Relaxed structures from a DFT study of HNMe2 adsorbed on 4H-SiC(0001), with one OH on each top Si atom

They can include metastable forms and reference structures, such as a clean host or a free molecule. Learned potentials proposed many of the starting structures, and made any amorphous part.

A slab (C50H31NO12Si48), relaxed in r2SCAN+rVV10 with the first 36 atoms held:
142
Lattice="10.6518 0 0 -5.3259 9.2248 0 0 0 32" pbc="T T F"
H 0 0 5
H 5.326 0 5
H 2.663 1.538 5
H 7.989 1.538 5
H 0 3.075 5
H 5.326 3.075 5
H -2.663 4.613 5
H 2.663 4.613 5
H 0 6.15 5
H 5.326 6.15 5
H -2.663 7.688 5
H 2.663 7.688 5
C 0 0 6.098
C 5.326 0 6.098
C 2.663 1.537 6.098
C 7.989 1.537 6.098
C 0 3.075 6.098
C 5.326 3.075 6.098
C -2.663 4.612 6.098
C 2.663 4.612 6.098
C 0 6.15 6.098
C 5.326 6.15 6.098
C -2.663 7.687 6.098
C 2.663 7.687 6.098
Si 3.551 0 6.729
Si 8.877 0 6.729
Si 0.888 1.537 6.729
Si 6.213 1.537 6.729
Si -1.775 3.075 6.729
Si 3.551 3.075 6.729
Si 0.888 4.612 6.729
Si 6.213 4.612 6.729
Si -1.775 6.15 6.729
Si 3.551 6.15 6.729
Si -4.438 7.687 6.729
Si 0.888 7.687 6.729
C 3.551 0.001 8.617
C 8.877 0.001 8.615
C 0.887 1.538 8.618
C 6.214 1.535 8.617
C -1.775 3.076 8.618
C 3.551 3.076 8.615
C 0.887 4.612 8.617
C 6.215 4.611 8.617
C -1.775 6.151 8.618
C 3.551 6.151 8.616
C -4.437 7.687 8.617
C 0.887 7.685 8.618
Si 0.001 -0.001 9.245
Si 2.663 1.54 9.245
Si 7.989 1.538 9.245
Si -0.001 3.076 9.25
Si 5.326 3.073 9.243
Si -2.661 4.614 9.249
Si 2.663 4.613 9.243
Si -0.001 6.148 9.25
Si 5.327 6.148 9.244
Si -2.662 7.689 9.248
Si 2.663 7.69 9.244
Si 0 9.222 9.248
C 2.662 1.543 11.127
C 7.99 1.54 11.127
C -0.002 3.075 11.136
C 5.327 3.07 11.124
C -2.66 4.618 11.135
C 2.664 4.615 11.123
C -0.001 6.145 11.134
C 5.327 6.146 11.126
C -2.661 7.692 11.132
C 2.664 7.693 11.125
C -5.325 9.222 11.127
C -0.001 9.218 11.132
Si 1.776 0.007 11.761
Si 7.101 0.005 11.763
Si 4.438 1.531 11.76
Si 9.764 1.532 11.764
Si 1.775 3.083 11.763
Si 7.102 3.079 11.76
Si -0.887 4.611 11.785
Si 4.439 4.606 11.757
Si -3.551 6.157 11.765
Si 1.778 6.156 11.759
Si -0.886 7.678 11.775
Si 4.439 7.682 11.758
C 7.106 3.086 13.645
C 4.446 4.595 13.647
C 1.789 6.166 13.636
C 4.446 7.673 13.648
C 1.782 0.02 13.653
C 7.106 0.015 13.658
C 4.442 1.523 13.65
C 9.77 1.522 13.655
C 1.78 3.094 13.655
C -0.883 4.605 13.693
C -3.547 6.168 13.657
C -0.882 7.669 13.673
Si 2.675 1.561 14.259
Si 8.001 1.556 14.261
Si 0.013 3.057 14.274
Si 5.338 3.056 14.254
Si -2.663 4.627 14.273
Si 2.677 4.637 14.255
Si 0.034 6.139 14.313
Si 5.334 6.132 14.256
Si -2.654 7.707 14.264
Si 2.678 7.701 14.254
Si -5.314 9.207 14.256
Si 0.011 9.21 14.263
O 2.772 1.641 15.912
O 8.105 1.637 15.912
O 0.119 2.938 15.923
O 5.429 2.986 15.907
O 2.759 4.727 15.905
O 7.954 4.665 15.922
O 5.405 6.044 15.911
O 0.287 6.113 15.916
O -2.602 7.813 15.921
O 2.811 7.787 15.904
O -5.217 9.119 15.91
O 0.09 9.164 15.918
H 7.076 4.94 16.239
H 1.979 2.044 16.303
H 7.311 2.023 16.313
H -0.665 2.509 16.302
H 4.628 2.607 16.303
H 1.96 5.167 16.254
H 4.585 5.683 16.286
H 1.985 8.065 16.327
H -3.408 8.235 16.267
H 4.638 8.725 16.301
H -0.739 8.839 16.301
H -0.393 6.137 16.715
H -2.152 6.231 17.578
H -1.35 4.085 18
N -1.229 6.162 17.992
H -1.221 8.229 18.326
C -1.067 4.885 18.68
C -0.966 7.309 18.851
H -0.018 4.756 18.954
H 0.096 7.338 19.104
H -1.673 4.822 19.593
H -1.54 7.273 19.786

A slab (C50H31NO12Si48), relaxed in r2SCAN+rVV10 with the first 36 atoms held:
142
Lattice="10.6518 0 0 -5.3259 9.2248 0 0 0 32" pbc="T T F"
H 0 0 5
H 5.326 0 5
H 2.663 1.538 5
H 7.989 1.538 5
H 0 3.075 5
H 5.326 3.075 5
H -2.663 4.613 5
H 2.663 4.613 5
H 0 6.15 5
H 5.326 6.15 5
H -2.663 7.688 5
H 2.663 7.688 5
C 0 0 6.098
C 5.326 0 6.098
C 2.663 1.537 6.098
C 7.989 1.537 6.098
C 0 3.075 6.098
C 5.326 3.075 6.098
C -2.663 4.612 6.098
C 2.663 4.612 6.098
C 0 6.15 6.098
C 5.326 6.15 6.098
C -2.663 7.687 6.098
C 2.663 7.687 6.098
Si 3.551 0 6.729
Si 8.877 0 6.729
Si 0.888 1.537 6.729
Si 6.213 1.537 6.729
Si -1.775 3.075 6.729
Si 3.551 3.075 6.729
Si 0.888 4.612 6.729
Si 6.213 4.612 6.729
Si -1.775 6.15 6.729
Si 3.551 6.15 6.729
Si -4.438 7.687 6.729
Si 0.888 7.687 6.729
C 3.55 0.001 8.617
C 8.877 0.001 8.615
C 0.887 1.538 8.618
C 6.214 1.535 8.617
C -1.775 3.076 8.618
C 3.551 3.075 8.615
C 0.887 4.612 8.617
C 6.215 4.611 8.617
C -1.775 6.151 8.618
C 3.551 6.151 8.616
C -4.437 7.686 8.617
C 0.887 7.685 8.617
Si 0.001 -0.001 9.245
Si 2.663 1.54 9.245
Si 7.989 1.538 9.245
Si -0.001 3.076 9.25
Si 5.326 3.072 9.243
Si -2.661 4.614 9.249
Si 2.663 4.613 9.243
Si -0.001 6.147 9.25
Si 5.327 6.148 9.244
Si -2.662 7.689 9.248
Si 2.663 7.689 9.244
Si 0 9.221 9.247
C 2.662 1.543 11.127
C 7.989 1.54 11.127
C -0.002 3.074 11.136
C 5.326 3.069 11.124
C -2.661 4.617 11.135
C 2.664 4.615 11.123
C -0.001 6.144 11.134
C 5.327 6.145 11.126
C -2.661 7.691 11.132
C 2.664 7.693 11.124
C -5.325 9.222 11.127
C -0.001 9.218 11.132
Si 1.776 0.007 11.761
Si 7.101 0.005 11.763
Si 4.438 1.531 11.76
Si 9.764 1.532 11.763
Si 1.775 3.082 11.763
Si 7.101 3.079 11.759
Si -0.887 4.611 11.785
Si 4.438 4.605 11.757
Si -3.551 6.156 11.765
Si 1.778 6.155 11.758
Si -0.887 7.677 11.775
Si 4.439 7.681 11.758
C 4.442 1.522 13.65
C 7.105 3.085 13.645
C 4.446 4.594 13.646
C 1.788 6.165 13.635
C 4.446 7.673 13.647
C 1.781 0.019 13.653
C 7.106 0.014 13.657
C 9.77 1.521 13.655
C 1.78 3.094 13.654
C -0.883 4.604 13.693
C -3.547 6.167 13.657
C -0.882 7.668 13.673
Si 2.675 1.56 14.259
Si 8.001 1.555 14.26
Si 0.013 3.056 14.273
Si 5.338 3.055 14.253
Si -2.663 4.625 14.273
Si 2.677 4.636 14.255
Si 0.034 6.139 14.312
Si 5.333 6.131 14.256
Si -2.655 7.706 14.264
Si 2.678 7.7 14.254
Si -5.314 9.206 14.256
Si 0.011 9.209 14.263
O 2.772 1.64 15.912
O 8.105 1.635 15.911
O 0.119 2.936 15.922
O 5.429 2.985 15.906
O 2.758 4.726 15.905
O 7.953 4.661 15.922
O 5.404 6.043 15.911
O 0.286 6.113 15.916
O -2.603 7.81 15.921
O 2.81 7.785 15.903
O -5.218 9.118 15.91
O 0.091 9.163 15.918
H 7.073 4.931 16.238
H 1.979 2.042 16.303
H 7.311 2.019 16.314
H -0.665 2.505 16.3
H 4.628 2.607 16.302
H 1.959 5.167 16.253
H 4.582 5.683 16.286
H 1.984 8.065 16.325
H -3.409 8.23 16.268
H 4.637 8.723 16.3
H -0.736 8.839 16.304
H -0.395 6.139 16.714
H -2.155 6.195 17.584
H -1.298 4.074 18.003
N -1.228 6.152 17.992
H -1.286 8.218 18.325
C -1.027 4.881 18.679
C -0.991 7.308 18.847
H 0.028 4.777 18.941
H 0.073 7.373 19.085
H -1.621 4.804 19.599
H -1.551 7.253 19.789

A slab (C50H31NO12Si48), relaxed in r2SCAN+rVV10 with the first 36 atoms held:
142
Lattice="10.6518 0 0 -5.3259 9.2248 0 0 0 32" pbc="T T F"
H 0 0 5
H 5.326 0 5
H 2.663 1.538 5
H 7.989 1.538 5
H 0 3.075 5
H 5.326 3.075 5
H -2.663 4.613 5
H 2.663 4.613 5
H 0 6.15 5
H 5.326 6.15 5
H -2.663 7.688 5
H 2.663 7.688 5
C 0 0 6.098
C 5.326 0 6.098
C 2.663 1.537 6.098
C 7.989 1.537 6.098
C 0 3.075 6.098
C 5.326 3.075 6.098
C -2.663 4.612 6.098
C 2.663 4.612 6.098
C 0 6.15 6.098
C 5.326 6.15 6.098
C -2.663 7.687 6.098
C 2.663 7.687 6.098
Si 3.551 0 6.729
Si 8.877 0 6.729
Si 0.888 1.537 6.729
Si 6.213 1.537 6.729
Si -1.775 3.075 6.729
Si 3.551 3.075 6.729
Si 0.888 4.612 6.729
Si 6.213 4.612 6.729
Si -1.775 6.15 6.729
Si 3.551 6.15 6.729
Si -4.438 7.687 6.729
Si 0.888 7.687 6.729
C 3.551 0.001 8.617
C 8.877 0.001 8.616
C 0.887 1.537 8.617
C 6.213 1.535 8.617
C -1.775 3.076 8.618
C 3.551 3.076 8.615
C 0.887 4.611 8.617
C 6.215 4.611 8.617
C -1.775 6.151 8.617
C 3.551 6.151 8.616
C -4.438 7.686 8.617
C 0.887 7.685 8.617
Si 2.663 1.539 9.245
Si 7.989 1.538 9.245
Si -0.001 3.075 9.249
Si 5.326 3.073 9.244
Si -2.662 4.614 9.248
Si 2.663 4.613 9.245
Si -0.001 6.147 9.248
Si 5.327 6.148 9.245
Si -2.662 7.689 9.247
Si 2.663 7.689 9.245
Si -5.326 9.223 9.245
Si 0 9.222 9.247
C 2.663 1.542 11.128
C 7.989 1.54 11.128
C -0.001 3.073 11.134
C 5.326 3.069 11.126
C -2.661 4.617 11.133
C 2.664 4.616 11.126
C 0 6.144 11.132
C 5.327 6.145 11.127
C -2.661 7.691 11.131
C 2.663 7.692 11.127
C 0 9.218 11.131
C 5.326 9.221 11.128
Si 1.776 0.007 11.761
Si 7.101 0.005 11.764
Si 4.438 1.53 11.761
Si 9.764 1.531 11.764
Si 1.776 3.082 11.763
Si 7.101 3.079 11.761
Si -0.887 4.609 11.778
Si 4.439 4.605 11.76
Si -3.551 6.156 11.764
Si 1.776 6.155 11.762
Si -0.886 7.678 11.77
Si 4.439 7.681 11.76
C 7.106 3.087 13.647
C 1.783 6.165 13.645
C 1.781 0.018 13.653
C 7.106 0.015 13.659
C 4.443 1.521 13.652
C 9.77 1.52 13.655
C 1.782 3.093 13.654
C -0.883 4.6 13.681
C 4.446 4.595 13.651
C -3.546 6.168 13.656
C -0.881 7.668 13.665
C 4.445 7.671 13.651
Si 2.675 1.558 14.26
Si 8.001 1.557 14.262
Si 0.014 3.055 14.268
Si 5.339 3.055 14.258
Si -2.659 4.628 14.272
Si 2.677 4.635 14.257
Si 0.021 6.135 14.302
Si 5.336 6.131 14.258
Si -2.651 7.707 14.259
Si 2.676 7.703 14.258
Si -5.313 9.205 14.26
Si 0.01 9.207 14.265
O 2.771 1.641 15.912
O 8.098 1.642 15.914
O 0.124 2.946 15.916
O 5.427 2.979 15.91
O -2.653 4.674 15.917
O 2.76 4.727 15.909
O 0.25 6.104 15.916
O 5.419 6.05 15.913
O -2.561 7.804 15.909
O 2.796 7.793 15.908
O -5.217 9.117 15.912
O 0.089 9.148 15.92
H 1.972 2.031 16.302
H 7.306 2.044 16.306
H -0.677 2.566 16.31
H 4.631 2.587 16.302
H 7.171 5.046 16.263
H 1.966 5.172 16.26
H 4.611 5.671 16.297
H 1.981 8.127 16.314
H -3.369 8.178 16.297
H 4.635 8.731 16.303
H -0.73 8.795 16.302
H -0.421 6.051 16.671
H -1.65 4.014 18.127
H -2.992 6.161 18.2
H 0.099 4.12 18.322
N -0.916 5.954 18.299
H -2.122 7.648 18.561
C -0.852 4.537 18.655
H -0.133 6.432 18.732
C -2.154 6.577 18.758
H -0.968 4.367 19.734
H -2.333 6.415 19.83
